Relaxed structures from a DFT study of a Si dangling bond (backed by two Si and one Ge) near the interface of SiO2 on Si0.5Ge0.5(001) strained to Si

They can include metastable forms and reference structures, such as a clean host or a free molecule. Learned potentials proposed many of the starting structures, and made any amorphous part.

A reaction's end (Ge44H7O69Si89, net moment 1 μB), relaxed in r2SCAN:
209
Lattice="10.8886 0 0 0 10.8886 0 0.5626 0.159 30.5215" pbc="T T T"
O 2.856 8.166 0.115
O 8.39 2.708 0.251
Si 8.494 9.213 0.353
Si 4.337 4.153 0.632
Si 1.651 7.136 0.573
Si 3.957 9.294 0.63
Si 1.314 1.14 0.705
Si 7.256 1.614 0.728
Si 7.455 7.15 0.773
Si 9.503 3.765 0.851
Si 2.759 5.422 1.889
Ge 5.621 8.152 1.931
Ge 0.106 8.295 1.972
Si 2.82 10.819 2.023
Ge 5.69 2.821 2.058
Si 8.365 5.425 2.054
Si 8.265 10.838 2.054
Ge 0.158 2.595 2.158
Ge 4.205 6.74 3.327
Ge 4.213 1.371 3.353
Si 1.534 4.07 3.402
Ge 9.733 6.813 3.421
Si 6.893 9.526 3.428
Ge 9.649 1.222 3.52
Si 7.031 4.119 3.497
Si 1.519 9.495 3.459
Si 2.895 2.752 4.796
Ge 5.571 5.414 4.845
Si 2.905 8.141 4.788
Si 8.311 8.189 4.786
Ge 5.548 10.871 4.841
Si 8.341 2.71 4.851
Ge 0.175 5.389 4.854
Ge 0.164 10.78 4.927
Ge 1.553 1.368 6.225
Ge 6.975 1.352 6.242
Si 9.668 4.045 6.25
Si 4.208 4.063 6.245
Ge 1.579 6.786 6.232
Ge 6.985 6.819 6.222
Si 4.184 9.499 6.229
Si 9.622 9.468 6.273
Si 8.309 5.392 7.615
Ge 0.159 8.151 7.648
Ge 5.597 8.202 7.648
Si 2.854 10.842 7.628
Ge 0.17 2.732 7.668
Ge 5.604 2.746 7.655
Si 2.885 5.399 7.659
Si 8.304 10.844 7.654
Ge 4.194 1.344 9.02
Ge 9.659 6.747 9.034
Si 1.524 9.516 9.048
Ge 9.645 1.338 9.069
Si 1.558 4.063 9.066
Si 6.995 4.081 9.059
Ge 4.218 6.798 9.067
Si 6.967 9.533 9.069
Si 8.316 8.152 10.405
Si 2.902 2.73 10.456
Si 8.318 2.746 10.476
Ge 5.617 5.405 10.477
Ge 11.046 5.371 10.462
Si 2.867 8.199 10.458
Ge 11.038 10.832 10.48
Ge 5.565 10.88 10.456
Si 9.611 9.47 11.823
Ge 1.574 1.345 11.863
Ge 6.925 1.397 11.88
Si 4.234 4.063 11.875
Si 9.675 4.057 11.892
Ge 1.552 6.772 11.852
Ge 7.019 6.803 11.878
Si 4.182 9.562 11.865
Ge 10.974 8.11 13.219
Ge 5.6 8.237 13.209
Si 8.232 10.797 13.177
Ge 11.084 2.72 13.272
Si 2.923 5.406 13.262
Si 8.355 5.407 13.297
Si 2.879 10.88 13.332
Ge 5.575 2.789 13.383
Ge 9.615 1.24 14.506
Ge 4.282 6.843 14.634
Si 1.472 9.435 14.566
Si 1.605 4.071 14.663
Si 6.928 9.535 14.68
Ge 4.185 1.391 14.832
Si 7.033 4.144 14.754
Ge 9.655 6.774 14.77
Si 10.948 10.717 15.867
Si 8.39 2.653 15.971
Si 2.818 8.161 15.977
Ge 11.143 5.381 16.103
Ge 5.833 5.71 16.134
Si 8.281 8.234 16.09
Si 3.039 2.992 16.228
Ge 5.632 10.885 16.188
O 1.094 0.89 16.567
Si 10.093 3.603 17.255
Si 7.333 1.165 17.432
Si 4.25 4.597 17.369
Si 1.846 6.576 17.407
Si 3.99 9.599 17.368
Si 9.456 9.751 17.378
Si 0.819 1.996 17.721
O 2.314 2.647 17.718
Ge 6.96 7.188 17.788
O 3.084 5.628 17.921
O 8.428 10.926 17.924
H 3.071 10.551 18.051
O 5.036 3.969 18.65
H 9.659 3.995 18.607
O 6.837 2.013 18.736
O 1.133 7.206 18.729
O 10.019 8.96 18.704
Si 5.356 8.563 18.903
O 11.238 1.186 19.042
Si 6.35 3.409 19.399
O 7.569 4.487 19.435
O 9.619 6.416 19.483
Si 10.661 7.67 19.459
Si 8.034 6.039 19.67
O 5.952 9.863 19.739
O 4.779 7.536 20.055
Si 10.951 1.24 20.63
O 5.888 3.114 20.902
O 9.361 1.189 20.993
O 11.069 8.144 20.951
O 0.703 2.618 21.147
Si 5.66 10.426 21.238
O 4.667 0.807 21.301
O 7.766 6.35 21.256
O 0.728 10.786 21.266
O 3.288 3.002 21.499
Si 4.739 2.364 21.748
Si 4.583 7.685 21.663
O 7.062 10.915 21.85
O 1.604 4.986 21.902
Si 10.954 9.447 21.904
O 3.057 7.288 22.013
Si 8.619 0.271 22.119
Si 1.807 3.366 22.051
O 4.954 9.216 22.065
O 9.372 9.726 22.146
O 5.541 6.691 22.492
Si 7.04 6.133 22.697
Si 2.346 6.086 22.83
O 7.018 4.571 23.146
O 5.221 2.554 23.285
O 0.796 9.168 23.307
O 1.547 2.826 23.548
O 8.767 0.991 23.551
O 3.493 5.248 23.609
O 7.724 6.987 23.893
O 1.363 6.698 23.95
Si 6.228 3.524 24.111
H 1.998 3.228 24.298
Si 0.681 8.064 24.479
O 10.039 7.736 24.79
Si 8.105 1.221 25
O 7.229 2.582 24.956
Si 3.937 5.13 25.149
O 5.37 4.397 25.173
Si 8.593 7.237 25.237
O 7.194 10.813 25.392
O 2.774 4.203 25.804
O 4.037 6.592 25.817
O 1.371 8.622 25.811
O 9.316 1.428 26.049
O 8.713 5.832 26.053
O 7.979 8.399 26.197
O 5.46 8.835 26.19
H 2.871 10.602 26.291
Si 6.89 9.585 26.414
O 0.746 2.715 26.605
Si 4.562 7.677 26.901
Si 2.19 9.467 26.921
Si 10.169 2.244 27.145
Si 2.005 3.601 27.09
O 9.375 3.618 27.502
Si 8.949 5.186 27.52
O 3.289 8.434 27.554
O 3.041 2.655 27.882
O 5.216 4.164 27.922
O 6.897 10.244 27.902
O 1.569 4.844 28.014
O 5.423 6.845 28.001
O 1.19 10.029 28.06
O 5.279 1.45 28.233
O 7.559 5.291 28.329
O 10.123 6.051 28.262
O 10.411 1.219 28.384
Si 4.504 2.833 28.535
Si 5.981 5.441 28.588
Si 6.139 0.291 28.988
Si 0.569 5.565 29.054
Si 11.04 10.76 29.059
O 9.914 9.685 29.498
O 1.408 6.754 29.763
O 7.191 1.126 29.891
H 7.648 7.015 29.898
O 5.129 10.25 29.853
O 4.382 3.132 30.129
O 10.974 4.479 30.14
H 2.464 2.114 30.17
O 5.691 5.388 30.19
H 7.66 9.71 30.422
O 0.859 0.269 30.455

A reaction's end (Ge44H7O69Si89, net moment 1 μB), relaxed in HSE06:
209
Lattice="10.8886 0 0 0 10.8886 0 0.5626 0.159 30.5215" pbc="T T T"
O 2.873 8.146 0.149
O 8.38 2.654 0.274
Si 4.406 4.166 0.639
Si 1.704 7.072 0.603
Si 3.945 9.305 0.634
Si 1.344 1.227 0.722
Si 7.283 1.53 0.771
Si 9.153 9.095 0.77
Si 9.446 3.766 0.863
Si 7.536 7.318 0.871
Si 2.808 5.391 1.889
Ge 0.151 8.217 1.978
Ge 5.618 8.203 1.958
Si 2.817 10.852 2.02
Ge 5.719 2.792 2.051
Si 8.322 5.458 2.057
Si 8.273 10.808 2.127
Ge 0.116 2.613 2.183
Ge 4.205 6.751 3.33
Ge 4.221 1.377 3.366
Si 1.542 4.068 3.404
Ge 9.727 6.782 3.449
Si 1.498 9.535 3.448
Si 7.016 4.131 3.504
Si 6.883 9.534 3.49
Ge 9.621 1.249 3.566
Si 2.893 2.753 4.797
Ge 5.556 5.42 4.85
Si 2.88 8.164 4.762
Si 8.309 8.179 4.799
Si 8.326 2.743 4.872
Ge 0.189 5.38 4.867
Ge 0.147 10.794 4.938
Ge 5.537 10.888 4.876
Ge 1.552 1.371 6.231
Si 4.193 4.071 6.25
Ge 1.579 6.802 6.232
Ge 6.979 6.813 6.232
Si 4.159 9.503 6.226
Ge 6.967 1.377 6.263
Si 9.668 4.055 6.265
Si 9.61 9.471 6.279
Si 8.305 5.395 7.624
Ge 0.15 8.157 7.646
Ge 5.58 8.205 7.638
Si 2.842 10.842 7.632
Ge 0.163 2.732 7.672
Ge 5.588 2.762 7.664
Si 2.876 5.409 7.657
Si 8.293 10.85 7.654
Ge 4.182 1.348 9.02
Ge 9.65 6.756 9.036
Si 1.512 9.519 9.048
Ge 9.636 1.339 9.071
Si 1.55 4.071 9.062
Si 6.989 4.086 9.063
Ge 4.209 6.801 9.067
Si 6.952 9.537 9.06
Si 2.889 2.736 10.449
Si 8.302 8.16 10.397
Si 8.306 2.747 10.473
Ge 5.609 5.41 10.474
Ge 11.035 5.375 10.457
Si 2.854 8.203 10.453
Ge 11.028 10.833 10.478
Ge 5.555 10.884 10.451
Ge 1.541 6.775 11.848
Si 9.597 9.473 11.816
Ge 1.564 1.349 11.854
Ge 6.915 1.398 11.879
Si 4.223 4.065 11.864
Si 9.661 4.06 11.882
Ge 7.009 6.809 11.871
Si 4.166 9.567 11.855
Si 2.914 5.406 13.249
Ge 10.958 8.113 13.211
Ge 5.582 8.24 13.194
Si 8.222 10.795 13.17
Ge 11.068 2.722 13.258
Si 8.342 5.408 13.284
Si 2.866 10.88 13.322
Ge 5.559 2.789 13.373
Ge 9.606 1.242 14.496
Si 1.592 4.07 14.641
Ge 4.266 6.845 14.62
Si 1.461 9.44 14.556
Si 7.019 4.144 14.737
Si 6.911 9.534 14.663
Ge 4.169 1.388 14.822
Ge 9.638 6.774 14.757
Si 10.933 10.715 15.857
Si 8.372 2.652 15.95
Si 2.804 8.162 15.965
Ge 11.131 5.379 16.076
Ge 5.817 5.709 16.113
Si 8.253 8.228 16.07
Si 3.013 2.99 16.208
Ge 5.617 10.878 16.172
O 1.073 0.866 16.59
Si 10.078 3.602 17.224
Si 4.229 4.593 17.344
Si 9.43 9.743 17.349
Si 7.318 1.161 17.408
Si 1.83 6.57 17.384
Si 3.98 9.594 17.358
Si 0.8 1.999 17.713
O 2.29 2.651 17.694
Ge 6.94 7.178 17.771
O 3.068 5.627 17.895
O 8.414 10.924 17.893
H 3.066 10.548 18.041
O 5.02 3.96 18.616
H 9.644 4.005 18.572
O 6.815 2.007 18.708
O 1.108 7.196 18.7
O 9.995 8.942 18.664
Si 5.341 8.555 18.894
O 11.219 1.23 19.053
Si 6.327 3.399 19.371
O 7.549 4.471 19.405
Si 10.639 7.663 19.428
O 9.6 6.408 19.461
Si 8.02 6.019 19.64
O 5.938 9.85 19.729
O 4.768 7.533 20.049
Si 10.935 1.249 20.637
O 5.853 3.108 20.87
O 11.048 8.149 20.913
O 9.347 1.193 21.003
O 0.685 2.612 21.186
O 7.748 6.319 21.223
Si 5.649 10.416 21.224
O 0.709 10.783 21.245
O 4.658 0.796 21.283
O 3.27 2.976 21.524
Si 4.728 2.348 21.735
Si 4.582 7.683 21.654
O 7.051 10.901 21.833
O 1.609 4.973 21.919
Si 10.937 9.443 21.872
O 3.062 7.271 22.008
Si 8.604 0.259 22.111
Si 1.797 3.355 22.078
O 4.94 9.214 22.055
O 9.359 9.719 22.122
O 5.553 6.707 22.486
Si 7.041 6.118 22.669
Si 2.349 6.081 22.834
O 6.984 4.565 23.131
O 5.232 2.527 23.263
O 0.778 9.158 23.273
O 8.748 0.957 23.552
O 1.537 2.831 23.579
O 3.49 5.258 23.63
O 7.776 6.951 23.844
O 1.36 6.704 23.938
Si 6.214 3.51 24.096
H 1.973 3.252 24.324
Si 0.687 8.073 24.459
O 10.058 7.739 24.81
O 7.24 2.593 24.934
Si 8.102 1.23 24.996
O 5.341 4.348 25.169
Si 3.931 5.119 25.165
Si 8.599 7.236 25.203
O 7.161 10.855 25.418
O 2.748 4.222 25.826
O 4.069 6.568 25.846
O 1.409 8.652 25.761
O 9.333 1.451 26.019
O 8.701 5.857 26.061
O 7.943 8.427 26.085
O 5.429 8.845 26.207
Si 6.864 9.592 26.393
H 2.856 10.622 26.41
O 0.781 2.686 26.683
Si 4.561 7.668 26.924
Si 2.165 9.445 26.945
Si 10.17 2.24 27.146
Si 2.06 3.563 27.13
O 9.373 3.621 27.48
Si 8.994 5.204 27.513
O 3.261 8.397 27.562
O 3.17 2.633 27.837
O 5.345 4.175 27.934
O 6.904 10.201 27.9
O 5.452 6.856 28.018
O 1.085 9.939 28.049
O 1.661 4.752 28.133
O 10.241 6.02 28.179
O 5.41 1.477 28.286
O 10.36 1.18 28.365
O 7.65 5.376 28.396
Si 4.609 2.853 28.532
H 8.646 8.233 28.466
Si 6.058 5.474 28.615
H 8.126 7.812 28.784
Si 6.176 0.24 29.006
Si 0.61 5.524 29.077
Si 11.042 10.771 29.076
O 9.945 9.767 29.728
O 1.431 6.711 29.803
O 5.122 10.216 29.835
O 7.27 0.903 29.984
O 4.442 3.175 30.109
O 10.901 4.487 30.147
O 5.763 5.42 30.213
H 2.523 2.296 30.284
O 1.006 0.352 30.355

A reaction's end (Ge44H7O69Si89, net moment 1 μB), relaxed in HSE06:
209
Lattice="10.8886 0 0 0 10.8886 0 0.5626 0.159 30.5215" pbc="T T T"
O 2.865 8.161 0.13
O 8.388 2.705 0.274
Si 8.481 9.219 0.356
Si 4.347 4.161 0.635
Si 1.668 7.126 0.584
Si 3.962 9.289 0.644
Si 1.323 1.123 0.706
Si 7.259 1.607 0.746
Si 7.47 7.147 0.793
Si 9.499 3.761 0.869
Si 2.775 5.425 1.898
Ge 5.633 8.151 1.941
Ge 0.138 8.269 2.014
Si 2.819 10.806 2.036
Ge 5.688 2.818 2.063
Si 8.366 5.42 2.075
Si 8.275 10.831 2.062
Ge 0.171 2.588 2.157
Ge 4.213 6.742 3.338
Ge 4.211 1.369 3.359
Si 1.544 4.069 3.403
Ge 9.726 6.805 3.444
Si 6.9 9.527 3.437
Ge 9.659 1.22 3.525
Si 7.028 4.114 3.509
Si 1.534 9.496 3.489
Si 2.898 2.753 4.8
Si 2.916 8.138 4.802
Si 8.311 8.193 4.796
Ge 5.549 10.87 4.843
Si 8.345 2.707 4.851
Ge 0.184 5.382 4.859
Ge 5.572 5.412 4.854
Ge 0.166 10.779 4.939
Ge 1.557 1.37 6.232
Ge 6.979 1.35 6.244
Ge 1.585 6.782 6.239
Ge 6.987 6.818 6.229
Si 4.19 9.501 6.237
Si 9.67 4.041 6.251
Si 4.207 4.062 6.251
Si 9.622 9.467 6.281
Si 8.313 5.388 7.614
Ge 0.161 8.149 7.647
Si 2.857 10.841 7.629
Ge 0.17 2.732 7.671
Ge 5.607 2.745 7.653
Si 2.888 5.395 7.664
Ge 5.6 8.203 7.652
Si 8.304 10.842 7.657
Ge 4.196 1.343 9.019
Ge 9.66 6.745 9.033
Si 1.526 9.514 9.045
Ge 9.644 1.338 9.07
Si 1.56 4.062 9.068
Si 6.998 4.079 9.056
Ge 4.218 6.798 9.069
Si 6.97 9.532 9.072
Si 8.317 8.151 10.402
Si 2.903 2.729 10.451
Si 8.316 2.746 10.474
Ge 5.62 5.404 10.472
Ge 11.047 5.372 10.46
Si 2.865 8.201 10.455
Ge 11.039 10.83 10.476
Ge 5.567 10.881 10.455
Si 9.611 9.469 11.817
Ge 1.576 1.343 11.856
Ge 6.925 1.397 11.881
Si 4.233 4.062 11.867
Si 9.672 4.058 11.885
Ge 1.552 6.773 11.852
Ge 7.019 6.802 11.873
Si 4.178 9.564 11.859
Ge 10.97 8.113 13.216
Ge 5.594 8.236 13.198
Si 8.233 10.791 13.17
Ge 11.082 2.719 13.259
Si 2.926 5.404 13.253
Si 8.354 5.406 13.289
Si 2.878 10.878 13.327
Ge 5.57 2.789 13.377
Ge 9.618 1.238 14.495
Si 1.604 4.069 14.645
Ge 4.279 6.843 14.626
Si 1.473 9.439 14.562
Si 7.029 4.145 14.742
Si 6.923 9.533 14.667
Ge 4.18 1.388 14.827
Ge 9.648 6.775 14.761
Si 8.386 2.651 15.949
Si 10.944 10.716 15.86
Si 2.816 8.161 15.971
Ge 11.143 5.38 16.078
Ge 5.83 5.71 16.123
Si 8.264 8.228 16.079
Si 3.025 2.99 16.215
Ge 5.63 10.88 16.176
O 1.081 0.874 16.587
Si 10.087 3.605 17.226
Si 7.332 1.166 17.411
Si 4.242 4.594 17.353
Si 1.841 6.571 17.391
Si 3.991 9.597 17.36
Si 9.442 9.745 17.354
Si 0.808 2.002 17.715
O 2.299 2.652 17.7
Ge 6.952 7.182 17.787
O 3.078 5.626 17.902
O 8.425 10.927 17.897
H 3.074 10.553 18.036
O 5.036 3.967 18.626
H 9.645 4.011 18.571
O 6.836 2.021 18.708
O 1.117 7.195 18.706
O 10.007 8.945 18.669
Si 5.347 8.562 18.903
O 11.221 1.228 19.051
Si 6.343 3.406 19.381
O 7.561 4.483 19.431
Si 10.652 7.67 19.438
O 9.61 6.418 19.483
Si 8.031 6.031 19.67
O 5.939 9.86 19.737
O 4.772 7.541 20.057
Si 10.942 1.26 20.636
O 5.869 3.104 20.877
O 11.067 8.164 20.918
O 9.355 1.206 21.008
O 0.693 2.629 21.168
Si 5.655 10.423 21.233
O 4.661 0.8 21.297
O 7.766 6.335 21.256
O 0.72 10.8 21.251
O 3.279 2.992 21.508
Si 4.731 2.357 21.737
Si 4.586 7.688 21.663
O 7.059 10.911 21.836
O 1.61 4.987 21.913
Si 10.95 9.458 21.878
O 3.064 7.286 22.015
Si 8.613 0.27 22.115
Si 1.805 3.368 22.064
O 4.954 9.218 22.065
O 9.37 9.731 22.121
O 5.552 6.703 22.49
Si 7.044 6.131 22.697
Si 2.345 6.094 22.834
O 7.002 4.573 23.151
O 5.225 2.547 23.267
O 0.788 9.176 23.28
O 8.753 0.966 23.557
O 1.548 2.832 23.561
O 3.485 5.263 23.624
O 1.352 6.715 23.937
O 7.739 6.976 23.891
Si 6.217 3.516 24.104
H 1.987 3.241 24.31
Si 0.678 8.085 24.46
O 10.039 7.767 24.787
O 7.222 2.576 24.942
Si 8.1 1.22 25.002
O 5.348 4.367 25.17
Si 3.932 5.129 25.157
Si 8.601 7.247 25.233
O 7.191 10.822 25.419
O 2.757 4.223 25.816
O 4.061 6.586 25.824
O 1.38 8.652 25.779
O 9.317 1.448 26.037
O 8.742 5.85 26.055
O 7.971 8.404 26.188
O 5.459 8.837 26.214
H 2.879 10.615 26.316
Si 6.887 9.587 26.429
O 0.75 2.717 26.625
Si 4.56 7.674 26.912
Si 2.185 9.471 26.914
Si 10.167 2.25 27.143
Si 2.009 3.603 27.104
O 9.376 3.626 27.498
Si 8.962 5.196 27.518
O 3.272 8.423 27.541
O 3.061 2.663 27.876
O 5.245 4.159 27.93
O 6.892 10.241 27.919
O 1.574 4.829 28.047
O 5.409 6.842 28.019
O 1.167 10.016 28.045
O 5.286 1.454 28.26
O 7.57 5.319 28.317
O 10.139 6.048 28.265
O 10.399 1.21 28.37
Si 4.517 2.841 28.543
Si 5.994 5.445 28.593
Si 6.142 0.289 29.007
Si 11.034 10.757 29.049
Si 0.572 5.561 29.073
O 9.911 9.689 29.512
O 1.414 6.743 29.785
O 7.196 1.115 29.912
H 7.669 6.999 29.922
O 5.132 10.253 29.874
O 4.373 3.156 30.128
H 2.513 2.089 30.19
O 10.958 4.492 30.161
O 5.715 5.385 30.195
O 0.87 0.273 30.432
H 7.642 9.699 30.435
